Relaxed structures: P63/mmc Ru(0001) on Fm-3m SrF2(111)

7 cells of Ru(0001) on 3 of SrF2(111), with [1-540] along [1-21]; the film is strained by −1.0% and −1.0% in the plane and +0.6% along its normal. The learned potential PET-MAD placed the film on the substrate, for up to three pairs of terminations. DFT then relaxed up to 6 Å on each side of the interface, with the rest of the substrate held and the rest of the film rigid, and the same atoms of each slab alone.

The interface (F36Ru42Sr18), relaxed in r2SCAN+rVV10:
96
Lattice="0 7.0715 0 -6.1241 -3.5358 0 0 0 44.8" pbc="T T F"
F -6.12 -3.534 6.801
F -4.078 0.002 6.801
F -2.037 3.538 6.801
Sr -6.122 1.178 7.616
Sr -2.039 1.178 7.616
Sr -4.081 4.714 7.616
F -6.12 -1.179 8.455
F -4.079 2.357 8.455
F -2.038 5.893 8.455
F -4.081 -2.356 10.093
F -6.123 1.18 10.093
F -2.04 1.18 10.093
Sr -2.043 -1.178 10.932
Sr -4.085 2.357 10.932
Sr -0.002 2.357 10.932
F -4.083 0 11.769
F 0 0 11.769
F -2.041 3.536 11.769
F -2.041 -1.179 13.436
F -4.083 2.357 13.436
F 0 2.357 13.436
Sr -4.083 0 14.269
Sr 0 0 14.269
Sr -2.041 3.536 14.269
F -4.083 -2.357 15.102
F -2.041 1.179 15.102
F 0 4.714 15.102
F -4.083 0 16.769
F 0 0 16.769
F -2.041 3.536 16.769
Sr -4.083 -2.357 17.603
Sr -2.041 1.179 17.603
Sr 0 4.714 17.603
F -2.041 -1.179 18.436
F -4.083 2.357 18.436
F 0 2.357 18.436
F -4.083 -2.357 20.103
F -2.041 1.179 20.103
F 0 4.714 20.103
Sr -2.042 -1.178 20.932
Sr -4.083 2.357 20.931
Sr 0 2.357 20.925
F -4.086 -0.008 21.763
F -0.005 0.006 21.764
F -2.033 3.538 21.763
F -2.042 -1.176 23.416
F -4.082 2.357 23.384
F -0.002 2.355 23.419
Sr -4.094 -0.01 24.243
Sr -0.003 0.012 24.243
Sr -2.029 3.532 24.242
F -6.073 1.252 25.045
F -4.044 4.63 25.05
F -2.138 1.189 25.06
Ru -2.88 1.333 27.47
Ru -5.557 1.834 27.473
Ru -3.787 3.899 27.473
Ru -4.679 -0.681 27.565
Ru -0.277 0.863 27.564
Ru -1.14 3.35 27.562
Ru -2.033 5.889 27.55
Ru -4.076 2.355 29.517
Ru -4.949 -2.197 29.587
Ru -3.198 -0.166 29.589
Ru -5.822 0.339 29.589
Ru -1.458 1.854 29.588
Ru -2.331 4.376 29.588
Ru -0.575 6.391 29.589
Ru -4.658 -0.677 31.715
Ru -0.288 0.837 31.714
Ru -2.918 1.348 31.711
Ru -5.528 1.853 31.712
Ru -1.162 3.365 31.715
Ru -3.786 3.86 31.712
Ru -2.036 5.889 31.724
Ru -4.951 -2.194 33.872
Ru -3.202 -0.174 33.872
Ru -5.826 0.331 33.872
Ru -1.452 1.847 33.872
Ru -4.077 2.352 33.872
Ru -2.327 4.372 33.872
Ru -0.577 6.393 33.872
Ru -4.658 -0.678 36.032
Ru -0.284 0.837 36.032
Ru -2.909 1.342 36.032
Ru -5.533 1.847 36.032
Ru -1.159 3.363 36.032
Ru -3.784 3.868 36.032
Ru -2.034 5.888 36.032
Ru -4.95 -2.195 38.095
Ru -3.2 -0.175 38.095
Ru -5.825 0.33 38.095
Ru -1.451 1.846 38.095
Ru -4.075 2.351 38.095
Ru -2.325 4.371 38.095
Ru -0.576 6.392 38.095

The strained slab of P63/mmc Ru(0001) alone (Ru42), relaxed in r2SCAN+rVV10:
42
Lattice="0 7.0715 0 -6.1241 -3.5358 0 0 0 24" pbc="T T F"
Ru -4.655 -0.675 6.716
Ru -0.281 0.84 6.716
Ru -2.906 1.345 6.716
Ru -5.53 1.851 6.716
Ru -1.156 3.366 6.716
Ru -3.781 3.871 6.716
Ru -2.031 5.891 6.716
Ru -4.949 -2.189 8.77
Ru -3.199 -0.169 8.77
Ru -5.824 0.337 8.77
Ru -1.45 1.852 8.77
Ru -4.074 2.357 8.77
Ru -2.325 4.377 8.77
Ru -0.575 6.398 8.77
Ru -4.659 -0.675 10.904
Ru -0.285 0.84 10.904
Ru -2.91 1.345 10.904
Ru -5.534 1.85 10.904
Ru -1.16 3.366 10.904
Ru -3.785 3.871 10.904
Ru -2.035 5.891 10.904
Ru -4.951 -2.191 13.063
Ru -3.201 -0.171 13.063
Ru -5.825 0.334 13.063
Ru -1.451 1.849 13.063
Ru -4.076 2.355 13.063
Ru -2.326 4.375 13.063
Ru -0.576 6.396 13.063
Ru -4.657 -0.675 15.223
Ru -0.283 0.84 15.223
Ru -2.908 1.345 15.223
Ru -5.532 1.85 15.223
Ru -1.158 3.365 15.223
Ru -3.783 3.871 15.223
Ru -2.033 5.891 15.223
Ru -4.949 -2.192 17.287
Ru -3.199 -0.172 17.287
Ru -5.824 0.333 17.287
Ru -1.45 1.848 17.287
Ru -4.074 2.354 17.287
Ru -2.325 4.374 17.287
Ru -0.575 6.394 17.287
